Relaxed structures: R-3 Y6WO12(11-20) on P63/mmc MoS2(0001)

1 cell of Y6WO12(11-20) on 6 of MoS2(0001), with [1-10-1] along [11-20]; the film is strained by +2.5% and −2.2% in the plane and +0.3% along its normal. The learned potential PET-MAD placed the film on the substrate, for up to three pairs of terminations. DFT then relaxed up to 6 Å on each side of the interface, with the rest of the substrate held and the rest of the film rigid, and the same atoms of each slab alone.

The interface (24 Mo, 48 O, 48 S, 4 W and 24 Y atoms), relaxed in r2SCAN+rVV10:
148
Lattice="-6.3495 0 0 1.5874 -8.2483 0 0 0 56" pbc="T T F"
S -3.176 -7.33 6.563
S -0.001 -7.33 6.563
S -4.763 -4.581 6.563
S -1.589 -4.581 6.563
S -3.176 -1.832 6.563
S -0.001 -1.832 6.563
Mo -4.764 -6.415 8.118
Mo -1.59 -6.415 8.118
Mo -3.177 -3.666 8.118
Mo -0.002 -3.666 8.118
Mo -4.764 -0.916 8.118
Mo -1.59 -0.916 8.118
S -3.177 -7.33 9.674
S -0.002 -7.33 9.674
S -4.764 -4.58 9.674
S -1.589 -4.58 9.674
S -3.177 -1.831 9.674
S -0.002 -1.831 9.674
S -4.762 -6.415 12.724
S -1.587 -6.415 12.724
S -3.175 -3.666 12.724
S 0 -3.666 12.724
S -4.762 -0.916 12.724
S -1.587 -0.916 12.724
Mo -3.175 -7.332 14.279
Mo 0 -7.332 14.279
Mo -4.762 -4.582 14.279
Mo -1.587 -4.582 14.279
Mo -3.175 -1.833 14.279
Mo 0 -1.833 14.279
S -4.762 -6.415 15.835
S -1.587 -6.415 15.835
S -3.175 -3.666 15.835
S 0 -3.666 15.835
S -4.762 -0.916 15.835
S -1.587 -0.916 15.835
S -3.175 -7.332 18.925
S 0 -7.332 18.925
S -4.762 -4.582 18.925
S -1.587 -4.582 18.925
S -3.175 -1.833 18.925
S 0 -1.833 18.925
Mo -4.762 -6.415 20.48
Mo -1.587 -6.415 20.48
Mo -3.175 -3.666 20.48
Mo 0 -3.666 20.48
Mo -4.762 -0.916 20.48
Mo -1.587 -0.916 20.48
S -3.175 -7.332 22.036
S 0 -7.332 22.036
S -4.762 -4.582 22.036
S -1.587 -4.582 22.036
S -3.175 -1.833 22.036
S 0 -1.833 22.036
S -4.771 -6.41 25.096
S -1.612 -6.41 25.095
S -3.186 -3.672 25.111
S -0.017 -3.673 25.108
S -4.776 -0.928 25.106
S -1.606 -0.938 25.088
Mo -0.024 -7.347 26.62
Mo -3.186 -7.339 26.654
Mo -4.777 -4.572 26.667
Mo -1.601 -4.585 26.674
Mo -3.183 -1.844 26.662
Mo -0.025 -1.842 26.656
S -4.804 -6.42 28.176
S -1.587 -6.431 28.211
S -3.186 -3.673 28.238
S -0.016 -3.659 28.232
S -4.781 -0.937 28.202
S -1.602 -0.912 28.215
O -3.23 -5.665 30.633
Y -4.184 -7.768 30.688
O -2.313 -8.244 31.394
O -0.472 -1.392 31.365
Y -1.279 -6.264 31.516
O -0.405 -4.154 31.673
O 0.876 -6.646 31.896
Y -4.506 -4.398 31.96
O -2.727 -2.874 32.276
W -0.946 -2.589 32.681
O -5.343 -2.555 33.247
O -1.276 -6.873 33.535
Y -3.743 -0.842 33.479
O -4.209 -5.193 33.895
O -1.462 -1.119 33.868
Y 0.825 -7.105 34.203
O -1.093 -3.692 34.377
O -3.539 -7.718 34.733
Y -2.313 -5.745 35.055
Y -5.133 -3.639 35.276
O -3.878 -1.699 35.525
O 0.092 -5.701 35.974
Y -1.9 -2.343 36.141
O -3.203 -4.241 36.338
O -1.217 -0.036 36.501
O 0.201 -2.536 36.828
Y -5.231 -0.414 36.762
O -1.982 -6.924 37.089
W -0.132 -6.767 37.587
O -4.631 -6.612 38.085
O -2.052 -2.749 38.347
Y -2.968 -4.871 38.412
O -0.633 -5.248 38.673
O -5.001 -1.045 38.837
Y 0.047 -2.946 39.036
O -0.357 -7.828 39.203
O -4.324 -3.574 39.649
Y -3.103 -1.636 39.894
Y -4.307 -7.773 40.163
O -3.082 -5.834 40.41
O -0.702 -1.577 40.857
Y -1.106 -6.467 41.024
O -3.997 -0.117 41.221
O -0.424 -4.16 41.384
Y -4.437 -4.538 41.646
O 0.995 -6.66 41.712
O -2.776 -2.799 41.973
W -0.926 -2.643 42.47
O -5.425 -2.488 42.969
O -1.258 -6.873 43.23
Y -3.762 -0.747 43.296
O -1.427 -1.124 43.557
O -4.208 -5.169 43.72
Y 0.841 -7.07 43.919
O -1.151 -3.704 44.086
O -3.526 -7.708 44.532
Y -2.267 -5.772 44.794
Y -5.1 -3.674 45.001
O -3.87 -1.695 45.314
O 0.026 -5.72 45.678
Y -1.886 -2.295 45.862
O -3.194 -4.213 46.169
O -1.181 -0.039 46.185
O 0.218 -2.54 46.514
Y -5.249 -0.316 46.584
O -2.065 -6.86 46.817
W -0.12 -6.829 47.392
O -4.686 -6.534 47.77
Y -2.913 -4.997 48.114
O -1.926 -2.743 48.187
O -0.659 -5.264 48.384
Y 0.237 -3.16 48.524
O -0.58 -8.031 48.696
O -5.085 -1.165 48.666
O -4.16 -3.703 49.437
Y -3.249 -1.678 49.405

The strained slab of R-3 Y6WO12(11-20) alone (48 O, 4 W and 24 Y atoms), relaxed in r2SCAN+rVV10:
76
Lattice="-6.3495 0 0 1.5874 -8.2483 0 0 0 32" pbc="T T F"
Y -4.195 -7.726 6.63
O -3.269 -5.701 6.582
O -0.494 -1.372 7.325
O -2.359 -8.229 7.372
Y -1.325 -6.231 7.522
O -0.41 -4.142 7.639
O 0.837 -6.659 7.846
Y -4.518 -4.402 7.917
O -2.736 -2.879 8.25
W -0.955 -2.569 8.642
O -5.359 -2.547 9.211
O -1.295 -6.873 9.52
Y -3.765 -0.839 9.45
O -1.478 -1.112 9.838
O -4.226 -5.196 9.854
Y 0.81 -7.106 10.17
O -1.106 -3.686 10.349
O -3.557 -7.715 10.708
Y -2.329 -5.739 11.034
Y -5.157 -3.638 11.24
O -3.898 -1.699 11.493
O 0.073 -5.7 11.945
Y -1.919 -2.342 12.112
O -3.222 -4.24 12.309
O -1.236 -0.035 12.472
Y -5.25 -0.413 12.734
O 0.183 -2.535 12.799
O -2.001 -6.923 13.06
W -0.151 -6.766 13.558
O -4.65 -6.611 14.056
O -2.071 -2.748 14.318
Y -2.987 -4.87 14.383
O -0.651 -5.247 14.644
O -5.02 -1.044 14.808
Y 0.029 -2.945 15.007
O -0.376 -7.827 15.174
O -4.343 -3.573 15.62
Y -3.121 -1.635 15.865
Y -4.326 -7.772 16.135
O -3.101 -5.833 16.381
O -0.72 -1.576 16.828
Y -1.125 -6.466 16.995
O -4.016 -0.116 17.192
O -0.442 -4.159 17.355
Y -4.456 -4.537 17.617
O 0.976 -6.659 17.683
O -2.794 -2.799 17.944
W -0.944 -2.642 18.441
O -5.444 -2.487 18.94
O -1.277 -6.872 19.202
Y -3.781 -0.746 19.267
O -1.445 -1.123 19.528
O -4.226 -5.168 19.691
Y 0.822 -7.069 19.89
O -1.169 -3.703 20.058
O -3.544 -7.707 20.503
Y -2.285 -5.771 20.765
Y -5.119 -3.673 20.973
O -3.889 -1.694 21.285
O 0.007 -5.719 21.649
Y -1.904 -2.294 21.833
O -3.212 -4.212 22.14
O -1.2 -0.038 22.156
O 0.199 -2.539 22.485
Y -5.267 -0.315 22.555
O -2.084 -6.859 22.788
W -0.138 -6.828 23.364
O -4.705 -6.533 23.741
Y -2.932 -4.997 24.085
O -1.945 -2.742 24.158
O -0.678 -5.263 24.355
Y 0.218 -3.159 24.495
O -5.104 -1.164 24.637
O -0.599 -8.03 24.667
O -4.179 -3.702 25.408
Y -3.267 -1.677 25.376
